Relaxed structures from a DFT study of a vacancy of Ga in Ga2O3 (C2/m); on the Ga site with 4 O at a mean 1.84 Å

They can include metastable forms, forms that only their symmetry keeps from distorting, and reference structures, such as a clean host or a free molecule. Many lattices were held, and may come from another functional. Learned potentials proposed many of the starting structures, and made any amorphous part.

A supercell with the defect (67 Ga and 102 O atoms, charge +1, net moment 2 μB), relaxed in HSE06:
169
Lattice="-3.3507 -4.5598 -11.2842 -1.3888 -12.1593 5.641 -10.8679 6.0797 -5.6454" pbc="T T T"
Ga -13.529 -1.369 -15.332
O -13.089 -4.574 -13.495
O -13.11 -1.492 -13.544
O -13.031 1.518 -13.49
Ga -10.15 -0.012 -12.982
Ga -10.143 -3.053 -12.946
O -9.145 -4.56 -12.656
O -9.169 -1.522 -12.678
Ga -13.405 -3.043 -12.383
Ga -13.436 -6.1 -12.316
Ga -13.44 -0.045 -12.327
O -11.521 -3.034 -11.681
O -11.524 0.008 -11.708
O -11.519 -6.079 -11.646
O -5.373 -4.493 -11.449
O -13.556 -7.601 -10.9
O -7.466 -6.082 -10.915
O -13.575 -4.574 -10.922
O -7.479 -3.008 -10.912
O -13.569 -1.527 -10.95
Ga -11.702 -4.581 -10.253
Ga -11.679 -1.552 -10.265
Ga -11.679 1.433 -10.291
Ga -11.725 -10.639 -10.24
Ga -11.704 -7.598 -10.24
Ga -5.611 -6.019 -10.181
O -3.679 -6.03 -10.229
Ga -5.643 -3.027 -10.137
O -9.793 -7.609 -9.913
O -9.8 -4.561 -9.905
O -9.782 -1.514 -9.927
O -9.772 1.502 -9.944
Ga -8.793 -9.127 -9.628
Ga -8.81 -6.081 -9.626
Ga -8.81 -3.043 -9.625
Ga -8.769 -0.008 -9.63
O -12.058 2.947 -9.185
O -12.015 -12.166 -9.113
O -12.047 -9.137 -9.106
O -5.883 -7.575 -9.078
O -12.036 -6.083 -9.053
O -12.033 -3.05 -9.102
O -12.028 -0.036 -9.102
O -6.031 -4.55 -8.975
O -5.951 -1.482 -9.038
O -8.31 -12.157 -7.861
O -8.331 -9.119 -7.853
O -8.359 -6.079 -7.851
O -8.375 -3.025 -7.841
O -8.367 0.041 -7.842
O -11.178 4.904 -7.472
Ga -11.534 -9.135 -7.357
Ga -11.521 -3.018 -7.356
Ga -11.78 3.004 -7.405
Ga -5.414 -10.681 -7.29
Ga -5.431 -7.613 -7.308
Ga -11.565 -6.082 -7.291
Ga -5.451 -4.554 -7.266
Ga -5.447 -1.504 -7.284
Ga -11.565 0.022 -7.324
O -4.446 -6.073 -7.059
O -10.638 1.601 -7.055
O -4.467 -12.225 -7.022
O -10.564 -10.649 -7.034
O -4.451 -9.135 -7.006
O -10.59 -7.608 -7.011
O -10.6 -4.556 -6.973
O -4.458 -3.03 -6.99
O -10.577 -1.491 -7.024
Ga -8.642 -13.673 -6.684
Ga -8.646 -10.648 -6.697
Ga -8.656 -7.602 -6.702
Ga -8.663 -4.555 -6.696
Ga -2.58 -3.026 -6.678
Ga -8.671 -1.495 -6.688
Ga -8.716 1.553 -6.674
O -12.913 -9.17 -6.087
O -6.784 -13.662 -5.993
O -6.759 -10.639 -5.999
O -6.765 -7.599 -6.008
O -6.79 -4.553 -5.978
O -6.793 -1.506 -5.998
O -6.787 1.544 -6.021
O -12.869 -6.086 -5.878
Ga -4.736 -16.553 -5.496
O -8.824 -12.145 -5.284
O -8.815 -9.118 -5.285
O -8.831 -6.089 -5.303
O -2.721 -4.577 -5.301
O -8.843 -3.034 -5.272
O -8.848 0.034 -5.285
O -8.813 3.085 -5.333
O -2.669 -1.495 -5.217
Ga -13.031 -7.756 -4.714
Ga -6.914 -12.167 -4.602
Ga -6.914 -9.131 -4.604
Ga -6.941 -6.082 -4.592
Ga -6.955 -3.038 -4.575
Ga -6.949 0.005 -4.595
Ga -6.919 3.018 -4.593
O -11.169 -7.633 -4.317
O -5.02 -6.085 -4.29
O -5.029 -3.036 -4.266
O -11.158 -1.491 -4.286
O -5.026 0.007 -4.27
O -11.136 1.597 -4.289
O -5.105 -15.236 -4.21
O -5.013 -12.206 -4.225
O -5.004 -9.148 -4.243
O -11.183 -4.562 -4.232
Ga -4.039 -13.776 -3.963
Ga -4.026 -10.685 -3.957
Ga -10.167 -9.146 -4.024
Ga -4.036 -7.61 -3.999
Ga -10.188 -6.097 -4.049
Ga -4.041 -4.561 -3.979
Ga -10.176 -3.012 -3.981
Ga -10.19 0.056 -3.984
Ga -4.062 -1.518 -3.945
O -7.276 -10.637 -3.433
O -7.244 -7.613 -3.434
O -7.274 -4.566 -3.429
O -7.278 -1.509 -3.431
O -7.277 1.519 -3.436
O -9.647 -6.109 -2.321
O -3.592 -13.674 -2.165
O -3.556 -10.655 -2.166
O -9.816 -9.07 -2.223
O -3.581 -7.576 -2.221
O -3.558 -4.534 -2.213
O -9.696 -3.037 -2.22
O -3.542 -1.51 -2.192
O -3.534 1.517 -2.195
Ga -6.827 -10.639 -1.662
Ga -6.706 -7.596 -1.687
Ga -6.818 -4.561 -1.658
Ga -6.819 -1.497 -1.653
O -5.792 -9.145 -1.359
O -5.787 -6.055 -1.379
O -5.846 -3.032 -1.376
O -5.839 -12.152 -1.336
O -11.908 -4.623 -1.232
Ga -3.902 -9.086 -1.086
Ga -9.781 -7.568 -1.101
Ga -10.01 -4.583 -1.135
Ga -3.943 -12.158 -1.012
Ga -3.889 -6.048 -1.046
Ga -3.96 -3.025 -1.022
Ga -3.826 0.018 -1.022
O -2.017 -9.078 -0.419
O -8.043 -7.605 -0.377
O -2.024 -6.065 -0.364
O -8.173 -4.595 -0.38
O -2.092 -3.059 -0.381
O -10.29 -6.176 0.133
O -4.017 -10.699 0.444
O -4.066 -7.613 0.37
O -4.093 -4.561 0.372
Ga -2.123 -10.475 0.885
Ga -2.179 -4.522 1.047
Ga -2.2 -7.55 1.086
O -6.396 -9.132 1.368
O -6.433 -6.083 1.366
Ga -5.418 -10.643 1.689
Ga -5.433 -7.594 1.653
O -2.484 -9.15 2.206
O -2.521 -6.047 2.216
O -2.169 -12.688 2.779
Ga -2.076 -9.255 4.015
